Relaxed structures from a DFT study of Ti on Si's site at the C core of the basal 90° Shockley partial in SiC (P63mc)

They can include metastable forms and reference structures, such as a clean host or a free molecule. Learned potentials proposed many of the starting structures, and made any amorphous part.

The defect in the dipole's cell (C448Si447Ti), relaxed in r2SCAN:
896
Lattice="19.5304 -20.1947 -1.4829 17.7455 20.1947 1.5496 0 0 12.3107" pbc="T T T"
C 7.024 -2.966 -0.068
Si 5.342 -2.25 -0.092
C 19.104 -17.97 -0.033
Si 20.902 -17.345 -0.032
C 20.984 -15.451 -0.009
C 15.69 -15.425 -0.015
Si 17.463 -14.802 -0.008
Si 22.777 -14.826 -0.002
C 17.5 -12.909 0.013
C 22.815 -12.92 0.023
Si 15.737 -12.277 0.014
Si 21.042 -12.286 0.021
Si 26.388 -12.308 0.045
C 10.429 -10.418 0.024
C 15.737 -10.398 0.032
C 21.052 -10.391 0.04
Si 13.963 -9.781 0.033
Si 19.272 -9.76 0.04
Si 24.619 -9.745 0.049
C 8.648 -7.955 0.008
Si 10.421 -7.363 0.038
C 31.813 -5.314 0.027
Si 6.941 -4.848 -0.025
Si 28.18 -4.573 0.035
C 33.737 -2.81 -0.007
C 28.17 -2.6 0.001
Si 31.968 -2.149 -0.023
C 26.398 -10.391 0.051
C 13.942 -7.903 0.051
C 19.25 -7.864 0.059
C 24.615 -7.828 0.064
C 29.973 -7.821 0.051
Si 15.697 -7.262 0.058
Si 21.022 -7.23 0.065
Si 26.399 -7.174 0.065
C 10.415 -5.514 0.06
C 15.647 -5.381 0.081
C 20.968 -5.339 0.086
C 26.384 -5.254 0.08
Si 12.145 -4.829 0.079
Si 17.394 -4.73 0.087
Si 22.737 -4.692 0.094
C 12.096 -2.951 0.12
C 17.282 -2.838 0.109
C 22.621 -2.799 0.123
Si 10.337 -2.44 0.139
Si 15.487 -2.222 0.118
Si 20.793 -2.187 0.117
Si 26.225 -2.075 0.131
C 15.274 -0.336 0.134
C 20.577 -0.304 0.136
Si 18.77 0.322 0.124
Si 13.443 0.268 0.184
Si 24.047 0.369 0.194
C 25.841 -0.22 0.3
C 9.924 -0.623 0.372
C 8.381 -0.539 1.147
C 29.622 -0.194 1.302
C 2.936 -0.317 1.415
Si 4.765 0.296 1.374
Si 31.412 0.386 1.424
C 4.94 2.186 1.435
Si 6.779 2.77 1.445
Si 18.246 -17.333 1.507
C 23.658 -15.47 1.534
C 18.329 -15.442 1.528
Si 14.833 -14.778 1.528
Si 20.111 -14.812 1.533
C 14.857 -12.896 1.549
Si 7.767 -7.354 1.54
C 7.781 -5.498 1.526
C 4.441 -2.874 1.454
C 31 -2.757 1.529
Si 7.907 -2.387 1.461
Si 2.716 -2.213 1.455
Si 34.671 -2.184 1.526
Si 29.209 -2.05 1.499
C 34.882 -0.291 1.489
Si 36.685 0.334 1.502
C 31.587 2.274 1.498
Si 33.361 2.881 1.512
Si 28.166 3.02 1.524
C 6.822 4.679 1.497
C 28.179 4.867 1.54
Si 29.949 5.449 1.538
C 12.207 9.783 1.549
Si 10.43 10.443 1.542
Si 15.777 10.409 1.55
C 15.801 12.311 1.53
C 21.101 12.284 1.536
Si 17.585 12.932 1.528
Si 22.873 12.888 1.538
Si 12.243 12.978 1.528
C 17.646 14.825 1.507
C 22.913 14.767 1.516
Si 14.1 15.487 1.503
Si 19.436 15.452 1.504
C 19.557 17.35 1.474
Si 17.813 17.996 1.473
C 20.152 -12.913 1.556
C 25.489 -12.942 1.577
Si 13.092 -12.274 1.551
Si 18.383 -12.284 1.556
Si 23.712 -12.293 1.568
C 13.088 -10.408 1.568
C 18.389 -10.395 1.575
C 23.725 -10.388 1.583
Si 11.313 -9.81 1.566
Si 16.614 -9.766 1.576
Si 21.942 -9.754 1.583
Si 27.291 -9.743 1.594
C 11.302 -7.949 1.578
C 16.589 -7.877 1.595
C 21.928 -7.85 1.601
C 27.296 -7.815 1.601
Si 13.054 -7.301 1.593
Si 18.352 -7.244 1.601
Si 23.706 -7.208 1.606
Si 29.08 -7.167 1.589
C 13.02 -5.428 1.619
C 18.295 -5.357 1.623
C 23.665 -5.309 1.626
C 29.093 -5.233 1.576
Si 9.545 -4.927 1.602
Si 14.757 -4.76 1.625
Si 20.054 -4.714 1.629
Si 30.925 -4.658 1.563
Si 25.445 -4.644 1.63
C 10.472 2.208 1.602
C 15.936 2.2 1.642
C 21.248 2.229 1.643
C 26.431 2.389 1.637
Si 12.297 2.782 1.625
Si 17.699 2.836 1.635
Si 22.986 2.876 1.644
C 12.24 4.688 1.595
C 17.614 4.726 1.608
C 22.921 4.76 1.609
Si 8.625 5.302 1.554
Si 14.022 5.338 1.597
Si 19.378 5.364 1.605
Si 24.663 5.43 1.596
C 8.635 7.231 1.552
C 13.993 7.245 1.575
C 19.339 7.257 1.582
C 24.642 7.299 1.578
C 29.954 7.318 1.559
Si 12.205 7.87 1.566
Si 17.558 7.88 1.577
Si 22.868 7.893 1.579
Si 28.18 7.919 1.562
C 17.55 9.771 1.557
C 22.856 9.765 1.564
Si 21.089 10.397 1.557
Si 26.397 10.377 1.567
C 9.565 -3.096 1.66
C 14.662 -2.877 1.654
C 19.935 -2.822 1.653
C 25.351 -2.745 1.667
Si 12.883 -2.271 1.667
Si 18.126 -2.203 1.651
Si 23.486 -2.156 1.667
C 12.641 -0.422 1.717
C 17.922 -0.318 1.665
C 23.219 -0.279 1.719
Si 16.107 0.306 1.672
Si 21.418 0.338 1.679
Si 26.624 0.544 1.882
Ti 10.611 0.2 1.975
Si 7.497 0.207 2.796
Si 28.833 0.548 2.805
C 5.62 -0.358 2.885
C 19.104 -17.97 3.044
Si 20.902 -17.346 3.045
Si 6.935 -4.858 3.049
C 7.013 -2.985 3.002
Si 5.335 -2.254 2.982
C 32.239 -0.262 2.977
Si 2.075 0.321 2.962
Si 34.037 0.349 3.022
C 7.681 2.106 2.982
C 2.242 2.213 2.985
C 34.206 2.239 3.048
C 29.009 2.394 3.041
Si 4.056 2.827 2.982
Si 30.768 2.942 3.044
Si 5.93 5.335 3.036
C 14.977 14.842 3.046
C 20.291 14.808 3.048
Si 22.072 15.423 3.046
Si 16.779 15.466 3.042
C 16.897 17.364 3.017
C 20.984 -15.451 3.069
C 15.69 -15.425 3.063
Si 17.463 -14.802 3.07
Si 22.776 -14.826 3.076
C 17.5 -12.909 3.091
C 22.815 -12.92 3.101
Si 15.737 -12.277 3.092
Si 21.042 -12.286 3.099
Si 26.388 -12.309 3.124
C 10.429 -10.418 3.102
C 15.736 -10.398 3.11
C 21.052 -10.391 3.117
C 26.398 -10.392 3.129
Si 13.963 -9.781 3.111
Si 19.272 -9.761 3.118
Si 24.619 -9.745 3.127
C 8.648 -7.955 3.086
C 13.942 -7.903 3.129
C 19.251 -7.864 3.137
C 24.616 -7.828 3.142
C 29.973 -7.821 3.128
Si 10.42 -7.361 3.117
Si 15.697 -7.262 3.138
Si 21.022 -7.23 3.143
Si 26.399 -7.175 3.143
C 10.411 -5.512 3.141
C 31.813 -5.314 3.105
Si 28.18 -4.573 3.113
C 33.737 -2.81 3.071
C 28.17 -2.6 3.078
Si 31.969 -2.149 3.055
Si 9.532 2.723 3.13
C 9.521 4.651 3.119
C 14.933 4.709 3.143
C 20.275 4.737 3.149
C 25.545 4.831 3.135
C 30.813 4.815 3.072
Si 11.32 5.305 3.127
Si 16.708 5.352 3.141
Si 22.03 5.38 3.144
Si 27.3 5.465 3.09
C 11.31 7.228 3.107
C 16.67 7.252 3.119
C 21.995 7.266 3.122
C 27.295 7.325 3.1
Si 9.53 7.872 3.093
Si 14.885 7.875 3.112
Si 20.219 7.883 3.118
Si 25.519 7.91 3.113
C 9.537 9.794 3.082
C 14.882 9.775 3.092
C 20.207 9.767 3.098
C 25.511 9.771 3.107
Si 13.105 10.42 3.085
Si 18.438 10.404 3.092
Si 23.737 10.384 3.1
C 13.127 12.332 3.069
C 18.458 12.3 3.071
C 23.739 12.258 3.082
Si 14.921 12.946 3.065
Si 20.235 12.918 3.07
C 15.646 -5.38 3.162
C 20.968 -5.339 3.164
C 26.384 -5.254 3.157
Si 12.136 -4.818 3.16
Si 17.392 -4.729 3.166
Si 22.737 -4.692 3.171
C 12.073 -2.929 3.203
C 17.278 -2.837 3.189
C 22.621 -2.799 3.201
Si 10.299 -2.414 3.238
Si 15.481 -2.223 3.194
Si 20.793 -2.187 3.194
Si 26.225 -2.074 3.209
C 15.256 -0.337 3.223
C 20.576 -0.304 3.213
Si 13.418 0.267 3.247
Si 18.769 0.322 3.202
C 13.232 2.167 3.182
C 18.604 2.214 3.178
C 23.867 2.26 3.189
Si 15.012 2.815 3.173
Si 20.356 2.85 3.177
Si 25.57 2.969 3.174
Si 24.047 0.369 3.271
C 25.842 -0.22 3.377
C 9.725 -0.592 3.661
C 8.244 -0.595 4.254
C 29.622 -0.194 4.38
C 4.437 -2.877 4.533
Si 2.713 -2.215 4.533
C 2.93 -0.319 4.494
Si 4.756 0.292 4.454
Si 31.413 0.386 4.502
C 4.935 2.183 4.515
Si 6.773 2.769 4.528
Si 17.812 17.996 4.55
C 18.009 19.892 4.523
Si 18.246 -17.333 4.585
C 23.656 -15.47 4.612
C 18.329 -15.442 4.605
Si 14.833 -14.778 4.605
Si 20.111 -14.812 4.611
C 14.857 -12.896 4.627
C 20.151 -12.913 4.633
Si 13.092 -12.274 4.628
Si 18.383 -12.284 4.633
Si 23.712 -12.293 4.645
C 13.088 -10.408 4.645
Si 11.313 -9.81 4.644
Si 7.766 -7.356 4.619
C 7.776 -5.5 4.606
Si 30.925 -4.658 4.64
C 31 -2.757 4.607
Si 7.861 -2.422 4.553
Si 34.671 -2.185 4.603
Si 29.209 -2.05 4.577
C 34.882 -0.291 4.566
Si 36.685 0.333 4.579
C 31.587 2.274 4.575
Si 33.361 2.881 4.589
Si 28.166 3.02 4.602
C 6.819 4.679 4.575
C 28.179 4.867 4.618
Si 8.623 5.299 4.64
Si 29.948 5.449 4.616
C 8.634 7.229 4.633
C 29.954 7.318 4.636
Si 12.204 7.868 4.644
Si 28.18 7.919 4.64
C 12.207 9.782 4.627
C 17.55 9.771 4.634
C 22.856 9.765 4.641
Si 10.43 10.443 4.62
Si 15.777 10.409 4.628
Si 21.088 10.396 4.634
Si 26.397 10.377 4.645
C 15.801 12.311 4.607
C 21.099 12.282 4.613
Si 17.585 12.932 4.606
Si 22.871 12.885 4.615
Si 12.243 12.977 4.605
C 17.645 14.825 4.585
C 22.909 14.762 4.593
Si 14.1 15.487 4.581
Si 19.436 15.452 4.581
C 19.556 17.349 4.551
C 25.487 -12.942 4.655
C 18.389 -10.395 4.652
C 23.725 -10.388 4.661
Si 16.614 -9.766 4.653
Si 21.942 -9.754 4.661
Si 27.291 -9.743 4.671
C 11.302 -7.948 4.655
C 16.589 -7.877 4.673
C 21.928 -7.85 4.679
C 27.296 -7.815 4.678
Si 13.053 -7.299 4.669
Si 18.352 -7.244 4.679
Si 23.707 -7.208 4.684
Si 29.08 -7.167 4.666
C 13.017 -5.425 4.694
C 18.295 -5.356 4.701
C 23.665 -5.309 4.704
C 29.093 -5.233 4.654
Si 9.54 -4.927 4.684
Si 14.751 -4.753 4.702
Si 20.054 -4.714 4.707
Si 25.445 -4.644 4.707
C 14.646 -2.859 4.732
C 19.934 -2.821 4.73
C 25.351 -2.745 4.745
Si 18.125 -2.202 4.729
Si 23.487 -2.156 4.745
C 17.919 -0.316 4.742
C 10.506 2.095 4.718
C 15.934 2.201 4.718
C 21.248 2.229 4.721
C 26.431 2.389 4.715
Si 12.302 2.771 4.715
Si 17.698 2.836 4.712
Si 22.986 2.876 4.721
C 12.235 4.675 4.674
C 17.613 4.726 4.685
C 22.921 4.76 4.687
Si 14.02 5.333 4.675
Si 19.378 5.364 4.683
Si 24.663 5.43 4.673
C 13.991 7.242 4.653
C 19.339 7.257 4.66
C 24.642 7.299 4.655
Si 17.558 7.879 4.654
Si 22.868 7.893 4.657
C 9.543 -3.097 4.754
Si 12.859 -2.261 4.751
C 12.554 -0.377 4.824
C 23.219 -0.279 4.796
Si 16.104 0.308 4.751
Si 21.418 0.338 4.756
Si 10.681 0.194 4.995
Si 26.624 0.544 4.959
Si 7.46 0.195 5.86
Si 28.833 0.548 5.883
C 5.603 -0.364 5.972
Si 2.073 0.321 6.042
C 19.104 -17.97 6.122
Si 20.901 -17.346 6.124
C 20.984 -15.451 6.147
C 15.69 -15.426 6.141
Si 17.463 -14.802 6.147
Si 6.929 -4.865 6.135
C 6.996 -2.998 6.097
C 33.737 -2.81 6.148
Si 5.324 -2.26 6.066
Si 31.969 -2.149 6.132
C 32.239 -0.262 6.055
Si 34.038 0.349 6.1
C 7.678 2.1 6.055
C 2.24 2.213 6.064
C 34.206 2.239 6.126
C 29.009 2.394 6.119
Si 4.054 2.827 6.061
Si 30.768 2.942 6.122
C 30.813 4.815 6.149
Si 5.929 5.335 6.114
C 13.127 12.331 6.147
C 18.457 12.299 6.148
Si 14.921 12.946 6.143
Si 20.234 12.917 6.148
C 14.977 14.842 6.123
C 20.289 14.806 6.125
Si 22.07 15.419 6.124
Si 16.779 15.466 6.12
C 16.897 17.364 6.094
Si 22.775 -14.826 6.154
C 17.5 -12.909 6.168
C 22.814 -12.92 6.179
Si 15.737 -12.277 6.169
Si 21.041 -12.286 6.176
Si 26.388 -12.31 6.2
C 10.429 -10.419 6.179
C 15.736 -10.398 6.188
C 21.052 -10.391 6.195
C 26.399 -10.393 6.206
Si 13.963 -9.781 6.188
Si 19.272 -9.76 6.195
Si 24.619 -9.745 6.204
C 8.648 -7.955 6.164
C 13.941 -7.902 6.205
C 19.251 -7.864 6.214
C 24.616 -7.829 6.219
C 29.974 -7.82 6.206
Si 10.421 -7.362 6.194
Si 15.696 -7.26 6.214
Si 21.022 -7.23 6.22
Si 26.399 -7.175 6.221
C 10.412 -5.513 6.219
C 15.644 -5.376 6.237
C 20.968 -5.339 6.241
C 26.384 -5.254 6.235
C 31.814 -5.314 6.182
Si 12.137 -4.82 6.238
Si 17.392 -4.728 6.242
Si 22.737 -4.692 6.249
Si 28.18 -4.573 6.191
C 28.17 -2.6 6.156
Si 9.539 2.696 6.215
C 9.524 4.63 6.193
C 14.934 4.711 6.221
C 20.275 4.737 6.226
C 25.545 4.831 6.213
Si 11.319 5.299 6.205
Si 16.709 5.353 6.219
Si 22.03 5.381 6.222
Si 27.3 5.465 6.168
C 11.309 7.223 6.184
C 16.671 7.252 6.196
C 21.995 7.266 6.199
C 27.295 7.325 6.177
Si 9.53 7.871 6.171
Si 14.884 7.874 6.189
Si 20.219 7.882 6.195
Si 25.519 7.91 6.19
C 9.537 9.794 6.16
C 14.882 9.774 6.169
C 20.207 9.766 6.176
C 25.511 9.771 6.185
Si 13.105 10.419 6.163
Si 18.438 10.403 6.169
Si 23.737 10.383 6.177
C 23.738 12.256 6.16
C 12.078 -2.933 6.283
C 17.275 -2.835 6.265
C 22.621 -2.799 6.279
Si 10.313 -2.407 6.316
Si 15.478 -2.22 6.272
Si 20.793 -2.187 6.272
Si 26.225 -2.074 6.286
C 15.249 -0.334 6.296
C 20.576 -0.304 6.29
Si 13.419 0.28 6.337
Si 18.77 0.322 6.278
Si 24.047 0.369 6.349
C 13.242 2.172 6.266
C 18.604 2.215 6.255
C 23.867 2.26 6.266
Si 15.018 2.818 6.253
Si 20.356 2.851 6.254
Si 25.57 2.969 6.252
C 25.842 -0.22 6.455
C 9.883 -0.574 6.635
C 8.301 -0.562 7.281
C 29.622 -0.194 7.457
Si 4.752 0.293 7.535
C 4.433 -2.878 7.616
Si 7.886 -2.397 7.612
Si 2.711 -2.214 7.614
C 2.928 -0.318 7.575
C 34.882 -0.291 7.645
Si 31.412 0.386 7.58
C 4.936 2.184 7.592
Si 6.776 2.77 7.601
C 19.555 17.349 7.63
Si 17.812 17.996 7.628
C 18.008 19.891 7.601
Si 18.245 -17.333 7.663
C 23.656 -15.47 7.689
C 18.329 -15.442 7.683
Si 14.833 -14.778 7.683
Si 20.11 -14.812 7.689
C 14.857 -12.896 7.705
C 20.151 -12.913 7.711
C 25.487 -12.941 7.732
Si 13.092 -12.274 7.706
Si 18.383 -12.283 7.711
Si 23.712 -12.293 7.723
C 13.089 -10.408 7.722
C 18.389 -10.395 7.73
C 23.725 -10.387 7.739
Si 11.314 -9.811 7.721
Si 16.614 -9.766 7.73
Si 21.942 -9.754 7.738
Si 27.291 -9.742 7.748
C 11.303 -7.95 7.732
C 16.589 -7.877 7.749
Si 7.767 -7.356 7.698
Si 13.054 -7.301 7.746
Si 29.08 -7.167 7.744
C 7.779 -5.501 7.684
C 29.093 -5.233 7.731
Si 30.925 -4.658 7.718
C 31 -2.757 7.685
Si 34.671 -2.185 7.682
Si 29.209 -2.05 7.655
Si 36.686 0.333 7.658
C 31.587 2.274 7.653
Si 33.361 2.881 7.667
Si 28.166 3.02 7.68
C 6.819 4.679 7.651
C 28.179 4.867 7.696
Si 8.626 5.292 7.714
Si 29.948 5.449 7.694
C 8.635 7.224 7.708
C 13.991 7.242 7.731
C 19.339 7.257 7.738
C 24.642 7.299 7.733
C 29.954 7.318 7.714
Si 12.204 7.867 7.722
Si 17.558 7.88 7.732
Si 22.868 7.892 7.735
Si 28.18 7.919 7.718
C 12.207 9.782 7.704
C 17.55 9.771 7.712
C 22.856 9.764 7.719
Si 10.43 10.444 7.697
Si 15.777 10.409 7.705
Si 21.088 10.395 7.712
Si 26.397 10.377 7.722
C 15.8 12.311 7.685
C 21.098 12.281 7.691
Si 17.585 12.932 7.683
Si 22.869 12.882 7.694
Si 12.243 12.978 7.683
C 17.645 14.825 7.663
C 22.904 14.757 7.672
Si 14.1 15.487 7.659
Si 19.435 15.451 7.659
C 21.928 -7.85 7.756
C 27.296 -7.815 7.756
Si 18.352 -7.243 7.756
Si 23.707 -7.208 7.761
C 13.02 -5.427 7.771
C 18.295 -5.356 7.777
C 23.665 -5.309 7.781
Si 9.542 -4.923 7.759
Si 14.753 -4.754 7.78
Si 20.054 -4.714 7.784
Si 25.445 -4.644 7.785
C 9.555 -3.092 7.824
C 14.651 -2.861 7.81
C 19.934 -2.821 7.807
C 25.351 -2.745 7.822
Si 12.867 -2.261 7.83
Si 18.125 -2.202 7.805
Si 23.487 -2.156 7.822
C 17.92 -0.317 7.817
Si 16.105 0.308 7.826
Si 21.419 0.338 7.833
C 10.509 2.088 7.8
C 15.937 2.202 7.797
C 21.249 2.229 7.798
C 26.431 2.389 7.793
Si 12.304 2.772 7.795
Si 17.7 2.837 7.79
Si 22.986 2.876 7.799
C 12.236 4.675 7.753
C 17.614 4.726 7.763
C 22.921 4.76 7.765
Si 14.02 5.333 7.754
Si 19.379 5.364 7.76
Si 24.663 5.43 7.751
C 12.578 -0.376 7.908
C 23.22 -0.279 7.873
Si 26.624 0.544 8.037
Si 10.708 0.189 8.056
Si 7.494 0.208 8.919
C 5.622 -0.36 9.042
Si 28.833 0.548 8.96
Si 5.334 -2.254 9.14
C 32.239 -0.262 9.132
Si 2.075 0.321 9.123
C 7.685 2.108 9.129
C 2.241 2.213 9.142
Si 4.055 2.827 9.138
C 19.104 -17.97 9.2
Si 20.902 -17.345 9.201
C 20.984 -15.451 9.224
C 15.69 -15.425 9.218
Si 17.463 -14.802 9.225
Si 22.776 -14.825 9.231
C 17.5 -12.909 9.246
Si 15.737 -12.278 9.247
C 8.648 -7.955 9.242
Si 6.935 -4.855 9.208
C 7.012 -2.98 9.164
C 33.737 -2.81 9.226
C 28.17 -2.6 9.234
Si 31.969 -2.149 9.21
Si 34.037 0.349 9.178
C 34.206 2.239 9.204
C 29.009 2.394 9.197
Si 30.768 2.942 9.199
C 30.813 4.815 9.227
Si 5.928 5.336 9.191
Si 27.3 5.464 9.246
Si 9.53 7.874 9.245
C 9.537 9.795 9.236
C 14.882 9.774 9.247
Si 13.106 10.42 9.24
Si 18.438 10.403 9.247
C 13.127 12.332 9.224
C 18.457 12.299 9.226
C 23.739 12.256 9.238
Si 14.921 12.946 9.221
Si 20.233 12.917 9.226
C 14.977 14.842 9.201
C 20.288 14.806 9.204
Si 22.068 15.419 9.203
Si 16.78 15.466 9.198
C 16.897 17.364 9.173
C 22.815 -12.92 9.256
Si 21.042 -12.286 9.254
Si 26.387 -12.307 9.277
C 10.429 -10.419 9.257
C 15.737 -10.399 9.265
C 21.052 -10.391 9.273
C 26.398 -10.391 9.284
Si 13.964 -9.782 9.265
Si 19.272 -9.76 9.273
Si 24.618 -9.744 9.282
C 13.942 -7.904 9.282
C 19.251 -7.864 9.292
C 24.615 -7.828 9.297
C 29.973 -7.821 9.284
Si 10.422 -7.363 9.27
Si 15.697 -7.261 9.291
Si 21.022 -7.23 9.298
Si 26.399 -7.175 9.298
C 10.415 -5.516 9.293
C 15.646 -5.377 9.314
C 20.968 -5.339 9.318
C 26.384 -5.254 9.313
C 31.814 -5.314 9.26
Si 12.14 -4.823 9.314
Si 17.393 -4.729 9.32
Si 22.738 -4.692 9.326
Si 28.18 -4.573 9.268
C 17.279 -2.836 9.342
Si 20.793 -2.187 9.349
C 13.247 2.172 9.344
C 18.605 2.215 9.332
C 23.866 2.26 9.344
Si 9.545 2.698 9.291
Si 15.02 2.819 9.331
Si 20.357 2.851 9.332
Si 25.57 2.969 9.329
C 9.526 4.634 9.269
C 14.936 4.711 9.299
C 20.275 4.737 9.304
C 25.545 4.831 9.291
Si 11.32 5.301 9.283
Si 16.71 5.354 9.297
Si 22.03 5.381 9.299
C 11.31 7.225 9.262
C 16.671 7.253 9.274
C 21.995 7.266 9.277
C 27.295 7.325 9.255
Si 14.885 7.874 9.267
Si 20.219 7.882 9.273
Si 25.519 7.91 9.268
C 20.207 9.766 9.254
C 25.511 9.771 9.262
Si 23.737 10.383 9.255
C 12.086 -2.938 9.358
C 22.621 -2.799 9.356
Si 10.323 -2.41 9.387
Si 15.484 -2.22 9.35
Si 26.225 -2.074 9.364
C 15.261 -0.334 9.374
C 20.578 -0.304 9.367
Si 13.436 0.278 9.417
Si 18.772 0.322 9.354
Si 24.047 0.369 9.427
C 25.842 -0.22 9.533
C 9.904 -0.572 9.688
C 8.319 -0.553 10.35
C 29.622 -0.194 10.535
Si 4.772 0.294 10.612
Si 18.245 -17.333 10.741
C 4.442 -2.874 10.692
Si 7.899 -2.389 10.684
Si 2.717 -2.213 10.691
Si 29.209 -2.05 10.732
C 2.94 -0.317 10.654
C 34.881 -0.291 10.722
Si 36.685 0.334 10.736
Si 31.412 0.386 10.657
C 4.941 2.186 10.669
C 31.587 2.274 10.731
Si 6.778 2.773 10.675
Si 33.361 2.881 10.745
C 6.82 4.683 10.727
C 17.645 14.825 10.741
C 22.909 14.763 10.75
Si 14.1 15.487 10.736
Si 19.436 15.452 10.738
C 19.555 17.349 10.71
Si 17.812 17.996 10.707
C 18.009 19.892 10.681
C 23.658 -15.469 10.767
C 18.329 -15.441 10.761
Si 14.833 -14.778 10.761
Si 20.111 -14.812 10.766
C 14.857 -12.896 10.782
C 20.152 -12.913 10.789
C 25.489 -12.942 10.81
Si 13.092 -12.274 10.784
Si 18.383 -12.283 10.789
Si 23.712 -12.293 10.801
C 13.089 -10.408 10.8
C 18.389 -10.395 10.808
C 23.725 -10.387 10.816
Si 11.314 -9.81 10.799
Si 16.614 -9.767 10.808
Si 21.942 -9.754 10.816
Si 27.291 -9.742 10.826
C 11.303 -7.95 10.81
C 16.589 -7.878 10.827
C 21.928 -7.85 10.834
C 27.296 -7.815 10.834
Si 7.766 -7.354 10.775
Si 13.056 -7.303 10.823
Si 18.352 -7.244 10.833
Si 23.706 -7.208 10.839
Si 29.08 -7.167 10.822
C 7.779 -5.497 10.76
C 13.022 -5.431 10.847
C 29.093 -5.233 10.809
Si 9.544 -4.929 10.831
Si 30.925 -4.658 10.796
C 31 -2.757 10.762
Si 34.671 -2.184 10.759
Si 28.166 3.02 10.757
C 12.237 4.677 10.831
C 17.615 4.726 10.84
C 22.921 4.76 10.842
C 28.179 4.867 10.773
Si 8.623 5.307 10.783
Si 14.021 5.334 10.831
Si 19.379 5.365 10.838
Si 24.663 5.43 10.829
Si 29.949 5.449 10.771
C 8.633 7.234 10.781
C 13.992 7.243 10.809
C 19.339 7.258 10.815
C 24.642 7.299 10.811
C 29.954 7.318 10.792
Si 12.205 7.87 10.799
Si 17.559 7.88 10.81
Si 22.868 7.893 10.812
Si 28.18 7.919 10.795
C 12.207 9.783 10.781
C 17.55 9.772 10.79
C 22.856 9.765 10.797
Si 10.43 10.444 10.775
Si 15.777 10.409 10.783
Si 21.088 10.396 10.79
Si 26.397 10.377 10.8
C 15.8 12.311 10.763
C 21.1 12.283 10.769
Si 17.585 12.932 10.761
Si 22.871 12.885 10.771
Si 12.243 12.978 10.76
C 18.296 -5.357 10.855
C 23.665 -5.309 10.859
Si 14.755 -4.756 10.858
Si 20.054 -4.714 10.862
Si 25.445 -4.644 10.863
C 9.561 -3.103 10.89
C 14.657 -2.863 10.886
C 19.936 -2.822 10.885
C 25.351 -2.745 10.9
Si 12.875 -2.265 10.904
Si 18.128 -2.202 10.883
Si 23.486 -2.156 10.9
C 17.927 -0.317 10.894
Si 16.116 0.308 10.903
Si 21.418 0.338 10.911
C 10.511 2.093 10.876
C 15.94 2.202 10.874
C 21.248 2.229 10.876
C 26.43 2.389 10.87
Si 12.307 2.773 10.872
Si 17.701 2.837 10.867
Si 22.986 2.876 10.877
C 12.593 -0.38 10.978
C 23.219 -0.279 10.951
Si 10.735 0.192 11.114
Si 26.624 0.544 11.115
Si 7.529 0.219 12.006
Si 28.833 0.548 12.038
C 5.646 -0.356 12.126
C 32.238 -0.262 12.21
Si 2.076 0.322 12.197
C 7.691 2.118 12.206
C 2.242 2.214 12.218
Si 4.057 2.828 12.214
Si 34.037 0.349 12.256
C 34.206 2.239 12.281
C 29.009 2.394 12.274
Si 30.768 2.943 12.277
C 9.52 4.662 12.33
C 30.813 4.815 12.305
Si 5.931 5.336 12.268
Si 27.3 5.465 12.323
C 11.311 7.231 12.339
C 27.295 7.325 12.333
Si 9.53 7.874 12.323
Si 14.885 7.876 12.345
Si 25.519 7.91 12.346
C 9.537 9.796 12.314
C 14.883 9.775 12.325
C 20.207 9.767 12.332
C 25.511 9.77 12.34
Si 13.105 10.42 12.318
Si 18.438 10.404 12.325
Si 23.737 10.384 12.333
C 13.127 12.332 12.302
C 18.458 12.3 12.304
C 23.739 12.257 12.315
Si 14.921 12.946 12.298
Si 20.235 12.919 12.303
C 14.977 14.842 12.279
C 20.291 14.808 12.282
Si 22.073 15.423 12.28
Si 16.779 15.466 12.275
C 16.896 17.364 12.251
C 13.248 2.169 12.42
C 18.605 2.214 12.411
C 23.866 2.26 12.422
Si 9.54 2.74 12.353
Si 15.019 2.818 12.408
Si 20.356 2.85 12.41
Si 25.57 2.969 12.407
C 14.936 4.712 12.376
C 20.275 4.737 12.382
C 25.545 4.831 12.368
Si 11.319 5.31 12.357
Si 16.709 5.354 12.374
Si 22.03 5.381 12.377
C 16.671 7.253 12.351
C 21.995 7.266 12.355
Si 20.219 7.883 12.351
C 18.01 19.892 13.756
